Relaxed point defects in Be2ThPt3 (P6/mmm)

Each is one defect in a periodic cell, named by the atoms that it adds and removes. Nearby atoms may have rearranged, and its site needn't be the most stable one. Unless it was free, the lattice is the bulk crystal's, which may come from another functional.

One Pt vacancy (Be18Pt26Th9), relaxed in PBEsol:
53
Lattice="-8.174 -4.7193 0 8.174 -4.7193 0 0 0 10.6072" pbc="T T T"
Be -2.716 -7.863 0.008
Be -0.009 -6.295 0.008
Th -8.171 -4.719 0.018
Th -2.728 -4.719 0.018
Th 2.725 -4.719 0.029
Be -0.009 -3.144 0.008
Be -2.716 -1.576 0.008
Be -5.449 -6.187 0.08
Be -5.449 -3.251 0.08
Pt 1.354 -7.169 1.768
Pt -1.362 -7.079 1.768
Pt -4.079 -6.989 1.768
Pt 0.02 -4.719 1.768
Pt 5.43 -4.719 1.768
Pt -4.079 -2.449 1.768
Pt -1.362 -2.36 1.768
Pt 1.354 -2.27 1.768
Be -2.716 -7.863 3.528
Be -0.009 -6.295 3.528
Be -5.449 -6.187 3.456
Th -8.171 -4.719 3.518
Th -2.728 -4.719 3.518
Th 2.725 -4.719 3.507
Be -5.449 -3.251 3.456
Be -0.009 -3.144 3.528
Be -2.716 -1.576 3.528
Pt -1.362 -7.079 5.326
Pt 1.369 -7.079 5.261
Pt 4.081 -7.079 5.261
Pt -5.449 -4.719 5.289
Pt 0.001 -4.719 5.292
Pt 5.448 -4.719 5.292
Pt -1.362 -2.36 5.326
Pt 1.369 -2.359 5.261
Pt 4.081 -2.359 5.261
Be 2.725 -7.843 7.071
Be 0.05 -6.303 7.071
Be 5.399 -6.303 7.071
Th -2.708 -4.719 7.071
Th 2.725 -4.719 7.071
Th 8.157 -4.719 7.071
Be 0.05 -3.136 7.071
Be 5.399 -3.136 7.071
Be 2.725 -1.595 7.071
Pt -1.362 -7.079 8.817
Pt -1.362 -2.36 8.817
Pt 1.369 -7.079 8.882
Pt 4.081 -7.079 8.882
Pt -5.449 -4.719 8.854
Pt 0.001 -4.719 8.851
Pt 5.448 -4.719 8.851
Pt 1.369 -2.359 8.882
Pt 4.081 -2.359 8.882
